Relaxed structures from a DFT study of these cases:
- an N dangling bond (backed by two Al and one Ga) with O in place of the N near the interface of SiO2 on the polar faces of Al0.25Ga0.75N
- an N dangling bond (backed by two Al and one Ga) near the interface of SiO2 on the polar faces of Al0.25Ga0.75N

They can include metastable forms and reference structures, such as a clean host or a free molecule. Learned potentials proposed many of the starting structures, and made any amorphous part.

A periodic cell (Al20Ga59H5N74O74Si33), relaxed in HSE06:
265
Lattice="11.4786 0 0 -0.4415 11.4701 0 0.8757 -0.6175 24.9292" pbc="T T T"
N 8.504 7.191 0.493
N 2.269 8.834 0.458
N 4.627 11.052 0.598
N 9.403 4.152 0.695
N 3.293 5.713 0.731
N 0.155 6.461 0.711
N 5.415 7.93 0.697
N 6.24 4.888 0.754
N 1.871 0.407 0.882
N 10.384 1.122 0.944
N 7.228 1.895 0.878
N 1.033 3.398 0.86
N 7.805 10.299 0.863
N 4.132 2.686 0.959
O 10.772 9.571 1.044
Ga 10.285 7.705 1.248
Ga 4.08 9.295 1.223
Ga 3.745 0.837 1.318
Ga 11.152 4.702 1.346
Ga 8.029 5.403 1.255
Ga 1.921 7.029 1.277
Ga 7.21 8.506 1.319
Al 1.023 10.061 1.281
Ga 6.803 0.072 1.355
Ga 9.018 2.381 1.414
Ga 2.79 3.969 1.434
Al 5.018 6.168 1.383
Al 9.516 10.834 1.421
Al 0.596 1.658 1.471
Ga 5.91 3.162 1.506
N 8.035 5.449 3.242
N 10.269 7.716 3.217
N 4.106 9.224 3.223
N 1.112 9.986 3.207
N 6.776 0.085 3.304
N 3.73 0.854 3.289
N 0.63 1.646 3.331
N 11.17 4.692 3.289
N 5.006 6.217 3.282
N 1.971 7.012 3.261
N 7.158 8.481 3.263
N 9.443 10.798 3.306
N 8.976 2.405 3.354
N 5.911 3.203 3.416
N 2.809 3.997 3.366
Ga 10.785 9.505 3.846
Ga 1.954 0.326 3.878
Ga 10.325 1.12 3.926
Ga 4.124 2.653 3.948
Ga 1.031 3.438 3.949
Ga 9.392 4.209 3.925
Al 6.32 4.974 3.921
Al 3.262 5.749 3.912
Ga 0.164 6.482 3.88
Ga 8.51 7.22 3.899
Al 5.422 7.987 3.868
Al 2.385 8.76 3.885
Ga 7.665 10.274 3.912
Ga 4.576 11.018 3.917
Ga 7.212 1.87 3.968
N 1.94 0.34 5.823
N 6.326 4.973 5.816
N 3.233 5.756 5.813
N 8.522 7.246 5.848
N 5.415 8.026 5.778
N 2.405 8.738 5.812
N 10.775 9.512 5.802
N 10.32 1.112 5.862
N 7.192 1.838 5.902
N 4.114 2.649 5.886
N 0.995 3.445 5.878
N 9.441 4.215 5.871
N 0.186 6.452 5.851
N 7.624 10.308 5.87
N 4.599 11.007 5.883
Al 1.928 6.982 6.42
Al 4.143 9.254 6.447
Ga 1.054 10.031 6.447
Ga 9.433 10.779 6.44
Al 6.766 0.085 6.479
Ga 3.7 0.84 6.475
Ga 0.617 1.622 6.466
Ga 8.983 2.396 6.452
Ga 5.897 3.186 6.485
Ga 2.781 3.959 6.453
Al 11.183 4.697 6.451
Ga 8.079 5.463 6.514
Ga 5.012 6.247 6.498
Ga 10.303 7.746 6.454
Ga 7.174 8.508 6.493
N 11.183 4.666 8.334
N 1.931 6.96 8.323
N 6.761 0.106 8.375
N 3.673 0.884 8.43
N 0.649 1.577 8.409
N 8.977 2.384 8.37
N 5.866 3.227 8.438
N 2.811 3.918 8.387
N 10.276 7.77 8.4
N 4.179 9.23 8.36
N 1.066 10.092 8.413
N 9.438 10.766 8.377
N 8.035 5.443 8.466
N 5.062 6.245 8.492
N 7.134 8.481 8.457
Al 4.117 2.676 8.934
Ga 0.117 6.462 8.93
Ga 2.382 8.761 8.906
Al 1.954 0.368 9.034
Ga 10.309 1.1 8.963
Ga 7.208 1.908 9.015
Ga 1.032 3.389 9.029
Ga 9.415 4.164 9.011
Ga 3.278 5.683 9.024
Ga 7.659 10.282 8.994
Ga 4.563 11.039 9.018
Al 6.32 4.95 9.132
Ga 8.513 7.239 9.098
Al 5.423 8.007 9.146
Ga 10.776 9.536 9.066
N 4.086 2.723 10.772
N 2.358 8.688 10.843
N 10.298 1.115 10.865
N 9.432 4.104 10.921
N 0.155 6.486 10.853
N 7.693 10.291 10.911
N 1.988 0.385 10.986
N 7.254 1.913 10.964
N 0.991 3.307 10.973
N 3.203 5.722 11.008
N 8.534 7.241 11.038
N 4.53 11.02 11.006
N 6.313 4.93 11.093
N 5.343 8.078 11.137
N 10.824 9.578 11.065
Al 1.875 6.952 11.16
Ga 6.793 0.111 11.511
Ga 3.797 0.994 11.475
Al 0.546 1.538 11.543
Al 9.022 2.367 11.54
Ga 11.196 4.671 11.512
Ga 1.171 10.047 11.547
Ga 9.431 10.831 11.53
Ga 5.82 3.079 11.573
Ga 2.747 3.89 11.642
Ga 8.161 5.405 11.656
Ga 10.331 7.736 11.728
Ga 7.218 8.541 11.676
Al 3.941 9.332 11.652
Ga 4.972 6.216 11.793
O 5.081 2.001 13.032
O 2.701 9.715 13.107
O 11.712 0.943 13.157
O 9.318 2.134 13.23
H 2.8 3.781 13.165
O 11.379 5.146 13.247
H 10.541 7.85 13.247
O 6.934 -0.072 13.28
O 8.694 5.252 13.372
O 7.527 8.921 13.442
O 4.974 6.056 13.621
O 9.08 11.043 13.714
Si 10.299 1.081 13.937
Si 7.498 10.412 14.027
Si 10.081 5.235 14.181
Si 5.209 2.275 14.642
O 3.276 7.692 14.664
Si 3.01 9.272 14.689
O 6.381 3.416 14.785
O 4.389 10.047 14.935
Si 4.143 6.351 14.968
O 3.736 2.708 15.151
O 10.17 4 15.214
O 3.006 5.218 15.238
O 10.089 6.546 15.169
O 10.635 1.457 15.47
O 6.925 10.479 15.55
O 5.617 1.016 15.555
O 1.162 3.227 15.683
Si 2.694 3.741 15.823
O 1.878 9.547 15.812
O 7.755 5.579 15.898
Si 5.383 10.92 15.859
Si 11.075 2.946 15.999
Si 7.126 4.067 16.076
O 5.054 6.559 16.333
Si 8.949 6.658 16.288
O 8.64 8.253 16.527
O 8.146 3.004 16.738
O 10.92 9.644 16.655
O 5.939 4.258 17.164
Si 0.97 9.389 17.162
O 2.972 3.788 17.392
Si 9.472 9.381 17.357
O 4.915 10.58 17.359
O 10.63 3.043 17.565
O 8.609 10.729 17.637
Si 5.596 5.755 17.669
O 9.469 6.167 17.741
O 1.088 7.937 17.92
Si 9.079 2.957 18.072
O 1.436 10.537 18.229
O 6.925 6.269 18.495
O 4.392 5.631 18.728
Si 3.135 4.606 18.751
Si 5.384 -0.457 18.915
O 8.886 1.58 18.87
Si 8.436 5.768 18.922
O 9.877 8.904 18.854
Si 8.479 0.032 18.966
O 1.834 5.54 18.984
O 4.499 0.89 19.122
O 8.593 4.157 19.063
O 6.909 -0.074 19.192
Si 1.39 7.065 19.281
Si 1.688 -0.374 19.752
O 3.402 3.427 19.81
O 4.451 9.731 19.799
O 2.107 1.173 19.956
O 2.613 7.809 20.025
Si 3.589 1.849 20.079
Si 9.961 9.836 20.184
O 11.195 10.865 20.173
O 8.914 6.489 20.281
O 11.581 6.889 20.271
O 8.67 10.783 20.273
Si 3.268 9.108 20.725
O 2.143 10.263 20.802
Si 10.19 7.124 21.053
O 10.051 8.716 21.323
O 4.331 1.877 21.51
O 5.809 -0.252 22.101
O 3.622 8.68 22.258
Si 5.242 1.15 22.604
O 10.093 6.459 22.56
O 5.359 4.204 23.236
O 1.561 7.295 23.234
O 6.144 8.629 23.167
O 11.475 4.282 23.3
O 6.422 1.942 23.388
O 10.217 1.91 23.399
O 8.78 4.086 23.396
O 2.76 4.695 23.365
O 7.405 6.253 23.418
O 1.558 0.883 23.518
Ga 6.033 10.367 23.534
O 8.217 -0.573 23.61
O 4.678 6.613 23.558
O 8.722 8.333 23.564
Si 2.672 8.382 23.559
O 4.131 0.623 23.744
Ga 7.018 3.714 23.732
Ga 1.196 5.567 23.681
Si 8.96 6.755 23.678
O 1.975 9.855 23.712
O 10.359 10.335 23.689
Si 10.212 3.454 23.807
Si 6.152 7.233 23.849
Ga 11.295 0.581 23.891
Si 4.209 5.078 23.858
Si 8.884 9.845 24.025
Si 2.712 -0.066 24.052
H 8.07 1.246 24.784
H 1.937 2.756 24.766
H 5.106 2.106 24.876

A periodic cell (Al20Ga59H5N74O74Si33, charge +1, net moment 1 μB), relaxed in HSE06:
265
Lattice="11.4786 0 0 -0.4415 11.4701 0 0.8757 -0.6175 24.9292" pbc="T T T"
N 8.508 7.189 0.488
N 2.271 8.83 0.455
N 4.631 11.049 0.595
N 9.408 4.149 0.693
N 3.297 5.71 0.728
N 0.16 6.458 0.711
N 5.419 7.928 0.693
N 6.245 4.885 0.752
N 1.875 0.403 0.881
N 10.388 1.119 0.943
N 7.234 1.891 0.876
N 1.037 3.394 0.86
N 7.81 10.296 0.858
N 4.136 2.682 0.957
O 10.776 9.568 1.043
Ga 10.29 7.702 1.244
Ga 4.083 9.293 1.218
Ga 3.748 0.834 1.314
Ga 11.156 4.699 1.344
Ga 8.034 5.4 1.25
Ga 1.926 7.026 1.274
Ga 7.213 8.503 1.315
Al 1.026 10.057 1.28
Ga 6.808 0.069 1.351
Ga 9.022 2.379 1.411
Ga 2.794 3.966 1.43
Al 5.022 6.166 1.379
Al 9.52 10.831 1.419
Al 0.6 1.655 1.47
Ga 5.914 3.158 1.502
N 8.04 5.446 3.241
N 10.275 7.712 3.217
N 4.11 9.22 3.221
N 1.116 9.981 3.208
N 6.781 0.08 3.302
N 3.734 0.849 3.288
N 0.635 1.641 3.331
N 11.175 4.689 3.29
N 5.011 6.213 3.279
N 1.976 7.009 3.261
N 7.163 8.477 3.261
N 9.448 10.793 3.306
N 8.981 2.401 3.354
N 5.916 3.199 3.414
N 2.814 3.993 3.365
Ga 10.789 9.501 3.842
Ga 1.959 0.322 3.873
Ga 10.329 1.115 3.922
Ga 4.128 2.648 3.94
Ga 1.036 3.434 3.944
Ga 9.396 4.205 3.92
Al 6.324 4.97 3.913
Al 3.267 5.745 3.906
Ga 0.17 6.478 3.875
Ga 8.515 7.216 3.893
Al 5.427 7.984 3.86
Al 2.389 8.756 3.881
Ga 7.671 10.271 3.908
Ga 4.581 11.014 3.911
Ga 7.217 1.865 3.962
N 1.944 0.334 5.823
N 6.33 4.968 5.812
N 3.238 5.752 5.812
N 8.528 7.242 5.849
N 5.422 8.022 5.774
N 2.41 8.734 5.814
N 10.779 9.506 5.805
N 10.325 1.105 5.863
N 7.198 1.833 5.901
N 4.119 2.643 5.883
N 1 3.44 5.877
N 9.446 4.21 5.872
N 0.191 6.449 5.854
N 7.631 10.304 5.872
N 4.605 11.003 5.881
Ga 8.988 2.389 6.444
Ga 2.788 3.953 6.441
Al 11.189 4.691 6.442
Al 1.935 6.978 6.415
Ga 10.308 7.741 6.448
Al 4.15 9.25 6.438
Ga 1.058 10.026 6.44
Ga 9.439 10.774 6.438
Al 6.772 0.081 6.472
Ga 3.705 0.834 6.467
Ga 0.621 1.616 6.458
Ga 5.902 3.18 6.473
Ga 8.083 5.458 6.502
Ga 5.018 6.245 6.486
Ga 7.18 8.504 6.483
N 11.19 4.661 8.332
N 1.938 6.957 8.328
N 6.769 0.102 8.374
N 3.675 0.876 8.429
N 0.653 1.57 8.408
N 8.984 2.376 8.37
N 5.87 3.219 8.434
N 2.818 3.913 8.38
N 10.28 7.763 8.409
N 4.189 9.226 8.357
N 1.067 10.085 8.416
N 9.447 10.759 8.388
N 8.037 5.438 8.461
N 5.069 6.244 8.485
N 7.141 8.478 8.456
Al 4.122 2.668 8.923
Ga 0.126 6.456 8.912
Ga 2.393 8.763 8.894
Al 1.956 0.36 9.028
Ga 10.316 1.097 8.96
Ga 7.213 1.904 9.006
Ga 1.044 3.381 9.011
Ga 9.417 4.159 8.988
Ga 3.291 5.674 9.009
Ga 7.663 10.277 8.987
Ga 4.569 11.035 9.003
Al 6.318 4.944 9.113
Ga 8.512 7.233 9.084
Al 5.432 8.003 9.137
Ga 10.784 9.528 9.062
N 4.088 2.715 10.765
N 2.373 8.689 10.833
N 10.305 1.113 10.874
N 9.435 4.108 10.906
N 0.174 6.475 10.855
N 7.7 10.286 10.912
N 1.985 0.375 10.986
N 7.263 1.91 10.964
N 1.001 3.302 10.963
N 3.219 5.716 10.999
N 8.522 7.226 11.043
N 4.536 11.018 10.999
N 6.305 4.92 11.079
Al 1.9 6.953 11.124
N 5.357 8.078 11.144
N 10.833 9.562 11.11
Ga 6.794 0.109 11.499
Ga 3.793 0.983 11.451
Al 0.556 1.537 11.543
Al 9.028 2.372 11.526
Ga 11.209 4.661 11.457
Ga 9.434 10.83 11.517
Ga 5.82 3.069 11.561
Ga 2.759 3.887 11.63
Ga 8.139 5.387 11.609
Al 3.954 9.33 11.637
Ga 1.194 10.039 11.564
Ga 10.334 7.716 11.707
Ga 7.226 8.547 11.684
Ga 4.978 6.215 11.785
O 5.088 2.006 13.03
O 2.688 9.721 13.098
O 11.725 0.986 13.176
O 9.357 2.227 13.232
H 2.794 3.792 13.156
O 11.319 5.112 13.228
O 6.926 -0.092 13.27
O 8.611 5.191 13.368
O 7.625 8.937 13.451
O 4.995 6.074 13.621
O 9.078 11.111 13.745
Si 10.309 1.139 13.938
Si 7.513 10.435 14.032
Si 10.007 5.112 14.104
H 10.056 7.427 14.504
Si 5.195 2.272 14.637
O 3.275 7.7 14.658
Si 3.006 9.28 14.677
O 6.363 3.42 14.8
O 4.382 10.056 14.923
Si 4.15 6.365 14.958
O 3.721 2.709 15.145
O 9.982 6.626 15.06
O 3.012 5.231 15.225
O 10.178 4.149 15.354
O 10.618 1.55 15.47
O 6.919 10.479 15.549
O 5.615 1.021 15.553
O 1.157 3.285 15.71
Si 2.707 3.762 15.827
O 1.862 9.545 15.794
O 7.737 5.586 15.855
Si 5.373 10.923 15.856
Si 11.085 2.999 16.052
Si 7.102 4.057 16.088
O 5.056 6.568 16.332
Si 8.825 6.687 16.331
O 8.628 8.285 16.499
O 10.911 9.617 16.622
O 8.159 3.033 16.741
O 5.946 4.278 17.191
Si 0.971 9.391 17.155
O 3.014 3.813 17.388
Si 9.473 9.416 17.359
O 4.899 10.577 17.351
O 10.632 3.062 17.61
O 8.618 10.762 17.626
Si 5.586 5.778 17.677
O 9.468 6.168 17.7
O 1.079 7.936 17.904
Si 9.072 2.969 18.093
O 1.417 10.547 18.21
O 6.951 6.312 18.446
Si 3.146 4.617 18.762
O 4.404 5.651 18.752
O 9.863 8.915 18.842
Si 5.372 -0.454 18.908
O 8.867 1.595 18.881
Si 8.441 5.787 18.925
Si 8.469 0.043 18.969
O 1.839 5.547 18.964
O 4.496 0.898 19.111
O 8.585 4.181 19.066
O 6.902 -0.075 19.168
Si 1.394 7.07 19.274
Si 1.683 -0.364 19.741
O 3.404 3.432 19.811
O 4.445 9.737 19.793
O 2.106 1.18 19.941
O 2.616 7.817 20.006
Si 3.59 1.852 20.08
O 11.184 10.883 20.146
Si 9.958 9.847 20.183
O 8.926 6.524 20.256
O 11.581 6.89 20.255
O 8.66 10.783 20.266
Si 3.265 9.113 20.723
O 2.13 10.262 20.785
Si 10.204 7.134 21.058
O 10.069 8.726 21.314
O 4.331 1.872 21.506
O 5.811 -0.253 22.095
O 3.617 8.678 22.249
O 10.09 6.457 22.548
Si 5.244 1.147 22.604
O 5.367 4.206 23.228
O 1.562 7.29 23.227
O 6.145 8.628 23.16
O 11.475 4.287 23.294
O 6.424 1.94 23.383
O 10.223 1.911 23.394
O 8.785 4.088 23.392
O 2.766 4.69 23.36
O 7.407 6.254 23.411
O 1.562 0.881 23.515
Ga 6.036 10.365 23.53
O 8.22 -0.576 23.603
O 4.679 6.612 23.554
O 8.731 8.333 23.552
Si 2.671 8.378 23.558
O 4.134 0.62 23.741
Ga 7.022 3.712 23.731
Ga 1.205 5.562 23.683
Si 8.96 6.753 23.676
O 1.978 9.852 23.706
O 10.361 10.336 23.679
Si 10.216 3.454 23.804
Si 6.153 7.232 23.845
Ga 11.298 0.582 23.891
Si 4.215 5.076 23.854
Si 8.888 9.845 24.021
Si 2.714 -0.069 24.051
H 8.076 1.243 24.782
H 1.941 2.752 24.766
H 5.11 2.102 24.874

A periodic cell (Al20Ga59H5N74O74Si33, charge +2), relaxed in HSE06:
265
Lattice="11.4786 0 0 -0.4415 11.4701 0 0.8757 -0.6175 24.9292" pbc="T T T"
N 8.506 7.187 0.492
N 2.27 8.828 0.457
N 4.631 11.049 0.594
N 9.408 4.149 0.698
N 3.296 5.71 0.73
N 0.159 6.457 0.715
N 5.417 7.927 0.694
N 6.244 4.885 0.755
N 1.874 0.402 0.882
N 10.388 1.119 0.947
N 7.233 1.891 0.877
N 1.035 3.395 0.862
N 7.808 10.294 0.865
N 4.135 2.682 0.958
O 10.775 9.564 1.051
Ga 8.033 5.399 1.248
Ga 10.289 7.7 1.243
Ga 4.082 9.293 1.212
Ga 6.805 0.068 1.346
Ga 3.748 0.833 1.307
Ga 11.156 4.698 1.344
Ga 1.926 7.025 1.272
Ga 7.211 8.502 1.312
Al 1.026 10.056 1.275
Ga 9.021 2.378 1.408
Ga 2.794 3.965 1.427
Al 5.021 6.165 1.376
Al 9.52 10.83 1.416
Al 0.6 1.655 1.467
Ga 5.913 3.157 1.5
N 8.04 5.445 3.245
N 10.274 7.71 3.224
N 4.11 9.22 3.221
N 1.115 9.981 3.211
N 6.78 0.081 3.303
N 3.734 0.849 3.287
N 0.634 1.641 3.332
N 11.175 4.689 3.296
N 5.01 6.213 3.28
N 1.974 7.008 3.267
N 7.164 8.476 3.265
N 9.449 10.793 3.31
N 8.98 2.4 3.356
N 5.915 3.197 3.415
N 2.814 3.992 3.366
Ga 10.789 9.5 3.836
Ga 1.959 0.323 3.865
Ga 10.33 1.117 3.916
Ga 4.128 2.647 3.934
Ga 1.038 3.432 3.938
Ga 9.395 4.203 3.914
Al 6.323 4.968 3.906
Al 3.267 5.743 3.901
Ga 0.17 6.478 3.872
Ga 8.514 7.215 3.89
Al 5.425 7.983 3.853
Al 2.39 8.756 3.875
Ga 7.669 10.271 3.898
Ga 4.58 11.014 3.904
Ga 7.216 1.865 3.958
N 1.944 0.337 5.823
N 6.329 4.966 5.811
N 3.239 5.75 5.813
N 5.419 8.021 5.772
N 2.41 8.735 5.815
N 10.778 9.506 5.814
N 10.326 1.108 5.865
N 7.198 1.834 5.903
N 4.119 2.642 5.883
N 1.001 3.437 5.878
N 9.445 4.206 5.872
N 0.19 6.449 5.871
N 8.528 7.24 5.86
N 7.63 10.305 5.871
N 4.604 11.005 5.881
Ga 8.986 2.389 6.44
Ga 2.787 3.95 6.434
Al 11.187 4.682 6.432
Al 1.942 6.98 6.404
Ga 10.306 7.742 6.439
Al 4.151 9.253 6.43
Ga 1.063 10.03 6.423
Ga 9.434 10.78 6.422
Al 6.771 0.083 6.465
Ga 3.705 0.835 6.46
Ga 0.622 1.616 6.455
Ga 5.9 3.178 6.466
Ga 8.08 5.449 6.487
Ga 5.019 6.243 6.474
Ga 7.173 8.509 6.466
N 11.189 4.651 8.332
N 1.95 6.959 8.329
N 6.77 0.102 8.374
N 3.676 0.875 8.428
N 0.654 1.571 8.415
N 8.985 2.379 8.375
N 5.869 3.216 8.433
N 2.815 3.909 8.381
N 10.28 7.764 8.446
N 7.131 8.483 8.449
N 4.189 9.229 8.354
N 1.071 10.092 8.415
N 9.444 10.767 8.383
N 8.033 5.426 8.458
N 5.073 6.243 8.482
Al 4.122 2.664 8.919
Ga 0.152 6.436 8.854
Ga 2.398 8.772 8.886
Al 1.963 0.367 9.03
Ga 10.317 1.102 8.959
Ga 7.212 1.904 9.001
Ga 1.046 3.377 9.015
Ga 9.418 4.156 8.991
Ga 3.303 5.664 8.998
Ga 8.469 7.22 9.028
Ga 10.793 9.564 9.007
Ga 7.661 10.281 8.982
Ga 4.569 11.038 8.998
Al 6.312 4.936 9.108
Al 5.424 8.003 9.127
N 4.086 2.715 10.764
N 0.191 6.479 10.831
N 2.378 8.697 10.83
N 10.31 1.1 10.876
N 9.441 4.112 10.921
N 7.705 10.281 10.907
N 1.986 0.375 10.991
N 7.266 1.91 10.963
N 0.994 3.312 10.981
N 3.222 5.711 10.99
N 8.512 7.219 11.031
N 4.537 11.018 10.998
N 6.306 4.921 11.081
Al 1.926 6.96 11.092
N 5.36 8.074 11.141
N 10.837 9.547 11.163
Ga 10.311 7.723 11.255
Ga 6.794 0.11 11.494
Ga 3.801 0.987 11.465
Al 0.557 1.534 11.547
Al 9.031 2.362 11.526
Ga 11.208 4.663 11.482
Ga 5.819 3.064 11.559
Ga 2.765 3.886 11.634
Ga 8.128 5.367 11.621
Al 3.963 9.332 11.633
Ga 1.222 10.047 11.595
Ga 9.42 10.835 11.555
Ga 7.209 8.56 11.685
Ga 4.975 6.212 11.79
O 5.082 1.995 13.024
O 2.664 9.727 13.099
O 11.728 0.969 13.175
O 9.367 2.218 13.228
H 2.796 3.805 13.162
O 11.28 5.305 13.21
O 6.926 -0.107 13.262
O 8.598 5.244 13.382
O 7.634 8.926 13.44
O 4.98 6.08 13.621
O 9.077 11.099 13.721
Si 10.312 1.129 13.94
Si 7.507 10.42 14.031
Si 9.991 5.151 14.114
Si 5.198 2.27 14.633
O 3.248 7.702 14.648
Si 2.992 9.285 14.684
O 6.367 3.42 14.782
O 4.371 10.057 14.914
Si 4.131 6.369 14.958
O 3.729 2.715 15.143
O 9.971 6.632 15.111
O 2.994 5.233 15.22
O 10.207 4.097 15.272
H 10.817 7.05 15.318
O 5.621 1.017 15.543
O 10.623 1.519 15.474
O 6.911 10.466 15.543
O 1.164 3.267 15.698
Si 2.709 3.758 15.83
O 7.732 5.601 15.828
O 1.845 9.544 15.797
Si 5.367 10.919 15.855
Si 11.091 2.977 16.038
Si 7.095 4.068 16.073
O 5.038 6.578 16.329
Si 8.775 6.711 16.362
O 8.581 8.302 16.533
O 10.894 9.573 16.602
O 8.164 3.059 16.726
O 5.935 4.291 17.167
Si 0.954 9.39 17.163
O 4.887 10.577 17.346
O 3.007 3.82 17.389
Si 9.457 9.427 17.368
O 10.626 3.083 17.588
O 8.621 10.784 17.62
Si 5.57 5.784 17.673
O 9.451 6.181 17.71
O 1.065 7.921 17.887
Si 9.069 2.985 18.084
O 1.377 10.546 18.22
O 6.943 6.316 18.429
Si 3.136 4.619 18.768
O 4.396 5.652 18.752
O 9.87 8.94 18.847
Si 5.365 -0.448 18.906
O 8.865 1.61 18.867
Si 8.427 5.793 18.938
Si 8.463 0.059 18.965
O 1.829 5.549 18.966
O 4.487 0.902 19.105
O 8.579 4.189 19.065
O 6.896 -0.062 19.151
Si 1.382 7.072 19.275
Si 1.669 -0.356 19.755
O 3.398 3.434 19.812
O 4.441 9.741 19.789
O 2.098 1.187 19.939
O 2.603 7.831 19.992
Si 3.584 1.853 20.082
O 11.565 6.902 20.249
Si 9.949 9.864 20.197
O 11.175 10.899 20.177
O 8.908 6.536 20.264
O 8.649 10.799 20.263
Si 3.261 9.118 20.719
O 2.129 10.27 20.785
Si 10.192 7.143 21.063
O 10.05 8.735 21.32
O 4.328 1.872 21.506
O 5.813 -0.25 22.09
O 3.612 8.676 22.243
O 10.087 6.459 22.549
Si 5.243 1.148 22.604
O 5.366 4.208 23.229
O 1.56 7.288 23.227
O 6.14 8.628 23.16
O 11.474 4.285 23.298
O 6.421 1.941 23.386
O 10.217 1.909 23.401
O 8.785 4.093 23.399
O 2.764 4.686 23.364
O 7.403 6.251 23.412
O 1.56 0.878 23.517
Ga 6.037 10.366 23.524
O 8.221 -0.578 23.608
O 4.673 6.614 23.557
O 8.725 8.328 23.561
Si 2.671 8.375 23.555
O 4.134 0.617 23.741
Ga 7.021 3.713 23.729
Ga 1.204 5.56 23.683
Si 8.956 6.748 23.678
O 1.978 9.848 23.712
O 10.363 10.33 23.694
Si 10.215 3.454 23.807
Si 6.149 7.231 23.844
Ga 11.296 0.58 23.891
Si 4.212 5.076 23.854
Si 8.887 9.841 24.027
Si 2.714 -0.071 24.05
H 8.075 1.244 24.783
H 1.939 2.753 24.768
H 5.112 2.104 24.874
